Relaxed structures from a DFT study of Hf on C's site in C (Fd-3m)

They can include metastable forms, forms that only their symmetry keeps from distorting, and reference structures, such as a clean host or a free molecule. Many lattices were held, and may come from another functional. Learned potentials proposed many of the starting structures, and made any amorphous part.

A supercell with the defect (215 C and 1 Hf atoms), relaxed in r2SCAN:
216
Lattice="0 0 10.6793 0 -10.6793 0 10.6793 0 0" pbc="T T T"
C 4.208 -6.878 0.128
C 0.437 -10.243 0.443
C 4.006 -10.241 0.434
C 7.575 -10.245 0.439
C 2.221 -8.467 0.44
C 5.825 -8.495 0.42
C 9.336 -8.463 0.441
C 0.427 -6.685 0.446
C 7.572 -6.675 0.434
C 5.797 -4.89 0.44
C 9.344 -4.895 0.444
C 2.162 -4.832 0.379
C 4.015 -3.097 0.446
C 7.574 -3.107 0.443
C 2.225 -1.335 0.444
C 5.794 -1.326 0.441
C 9.345 -1.336 0.445
C 0.437 -3.107 0.455
C 3.104 -9.355 1.324
C 6.692 -9.361 1.324
C 10.201 -9.375 1.335
C 4.947 -7.616 1.262
C 8.45 -7.566 1.331
C 6.685 -5.774 1.324
C 10.225 -5.787 1.337
C 1.329 -3.999 1.338
C 8.458 -4 1.334
C 3.117 -2.216 1.337
C 6.705 -2.192 1.335
C 10.23 -2.22 1.336
C 1.33 -0.449 1.334
C 4.896 -0.441 1.331
C 8.457 -0.448 1.334
C 1.248 -7.627 1.353
C 4.957 -3.918 1.353
Hf 3.362 -6.032 1.585
C 2.215 -10.241 2.225
C 5.785 -10.231 2.218
C 9.328 -10.247 2.223
C 0.382 -8.51 2.221
C 3.984 -8.468 2.203
C 7.561 -8.455 2.218
C 5.798 -6.654 2.203
C 9.333 -6.677 2.227
C 0.427 -4.897 2.235
C 7.571 -4.884 2.225
C 2.227 -3.097 2.235
C 5.84 -3.052 2.221
C 9.343 -3.11 2.227
C 0.44 -1.334 2.227
C 4.008 -1.324 2.227
C 7.577 -1.319 2.223
C 1.908 -6.88 2.431
C 4.21 -4.578 2.431
C 1.311 -9.368 3.121
C 4.888 -9.338 3.108
C 8.444 -9.346 3.115
C 6.668 -7.558 3.108
C 10.202 -7.576 3.127
C 8.45 -5.781 3.116
C 6.698 -3.98 3.12
C 10.226 -4.002 3.119
C 1.332 -2.217 3.119
C 4.906 -2.192 3.127
C 8.458 -2.216 3.118
C 3.111 -0.441 3.116
C 6.676 -0.435 3.115
C 10.226 -0.449 3.118
C 3.043 -7.616 3.167
C 1.247 -5.804 3.178
C 4.947 -5.713 3.167
C 3.134 -3.917 3.178
C 0.432 -10.245 4.011
C 3.999 -10.231 4.005
C 7.56 -10.229 4.003
C 2.2 -8.495 4.045
C 9.327 -8.459 4.009
C 5.775 -8.445 3.995
C 3.984 -6.654 4.018
C 7.561 -6.668 4.005
C 2.22 -4.89 4.017
C 5.825 -4.87 4.045
C 9.335 -4.891 4.013
C 0.443 -3.112 4.007
C 7.575 -3.102 4.011
C 2.221 -1.326 4.013
C 5.789 -1.317 4.009
C 9.343 -1.334 4.008
C 0.381 -6.671 4.061
C 4.001 -3.051 4.061
C 3.103 -9.361 4.912
C 6.669 -9.339 4.889
C 10.224 -9.347 4.898
C 1.31 -7.57 4.918
C 4.888 -7.558 4.888
C 8.444 -7.565 4.897
C 3.104 -5.774 4.906
C 6.691 -5.773 4.912
C 10.201 -5.785 4.925
C 1.33 -4 4.901
C 4.9 -3.98 4.918
C 8.456 -3.997 4.901
C 3.115 -2.192 4.925
C 6.678 -2.215 4.898
C 10.233 -2.224 4.899
C 1.328 -0.447 4.901
C 4.895 -0.435 4.897
C 8.452 -0.442 4.895
C 2.22 -10.245 5.794
C 5.783 -10.229 5.779
C 9.34 -10.236 5.786
C 0.432 -8.461 5.794
C 3.998 -8.455 5.781
C 7.559 -8.453 5.779
C 2.214 -6.675 5.792
C 5.785 -6.668 5.781
C 9.328 -6.673 5.797
C 0.437 -4.893 5.794
C 4.006 -4.884 5.791
C 7.575 -4.889 5.794
C 2.223 -3.107 5.794
C 5.791 -3.102 5.795
C 9.347 -3.112 5.789
C 0.443 -1.337 5.789
C 4.003 -1.319 5.797
C 7.566 -1.331 5.786
C 1.327 -9.351 6.676
C 4.895 -9.346 6.664
C 8.452 -9.345 6.672
C 3.111 -7.566 6.67
C 6.676 -7.565 6.664
C 10.226 -7.567 6.678
C 1.329 -5.784 6.678
C 4.896 -5.781 6.67
C 8.457 -5.783 6.677
C 3.114 -3.999 6.678
C 6.681 -3.997 6.676
C 10.234 -4.002 6.681
C 1.332 -2.225 6.681
C 4.897 -2.216 6.678
C 8.456 -2.222 6.676
C 3.114 -0.448 6.677
C 6.675 -0.442 6.672
C 10.232 -0.447 6.676
C 4.003 -10.247 7.548
C 5.79 -8.459 7.546
C 7.577 -6.673 7.548
C 0.442 -10.239 7.566
C 7.566 -10.236 7.56
C 2.221 -8.464 7.555
C 9.343 -8.458 7.563
C 0.44 -6.678 7.563
C 4.008 -6.677 7.553
C 2.225 -4.894 7.564
C 5.794 -4.891 7.555
C 9.345 -4.895 7.565
C 0.446 -3.116 7.569
C 4.008 -3.109 7.563
C 7.569 -3.112 7.566
C 2.225 -1.336 7.565
C 5.788 -1.334 7.563
C 9.346 -1.336 7.566
C 3.115 -9.375 8.421
C 6.677 -9.347 8.444
C 1.332 -7.569 8.446
C 4.907 -7.576 8.421
C 8.458 -7.567 8.446
C 3.117 -5.787 8.445
C 6.705 -5.785 8.421
C 10.229 -5.786 8.45
C 4.899 -4.001 8.446
C 3.116 -2.22 8.45
C 4.897 -0.449 8.446
C 10.233 -9.348 8.453
C 1.337 -4.007 8.456
C 8.46 -4.002 8.455
C 6.679 -2.224 8.453
C 10.237 -2.227 8.457
C 1.332 -0.451 8.455
C 8.456 -0.447 8.452
C 2.223 -10.244 9.336
C 5.791 -10.244 9.331
C 9.347 -10.239 9.342
C 0.443 -8.458 9.342
C 4.002 -8.51 9.28
C 7.575 -8.461 9.331
C 2.227 -6.685 9.325
C 5.841 -6.671 9.28
C 9.343 -6.678 9.339
C 0.437 -4.905 9.336
C 4.016 -4.897 9.325
C 7.574 -4.893 9.336
C 2.235 -3.106 9.336
C 5.788 -3.112 9.342
C 9.349 -3.116 9.345
C 0.446 -1.34 9.345
C 4.008 -1.333 9.339
C 7.569 -1.337 9.342
C 3.134 -7.627 10.146
C 4.957 -5.804 10.146
C 1.33 -9.351 10.23
C 4.9 -9.368 10.21
C 8.456 -9.351 10.227
C 6.698 -7.57 10.21
C 10.226 -7.569 10.231
C 1.329 -5.788 10.227
C 8.458 -5.784 10.229
C 3.118 -3.999 10.227
C 6.681 -4 10.23
C 10.236 -4.007 10.237
C 1.337 -2.227 10.237
C 4.899 -2.217 10.231
C 8.46 -2.225 10.232
C 10.235 -0.451 10.232
C 3.114 -0.449 10.229
C 6.681 -0.447 10.227
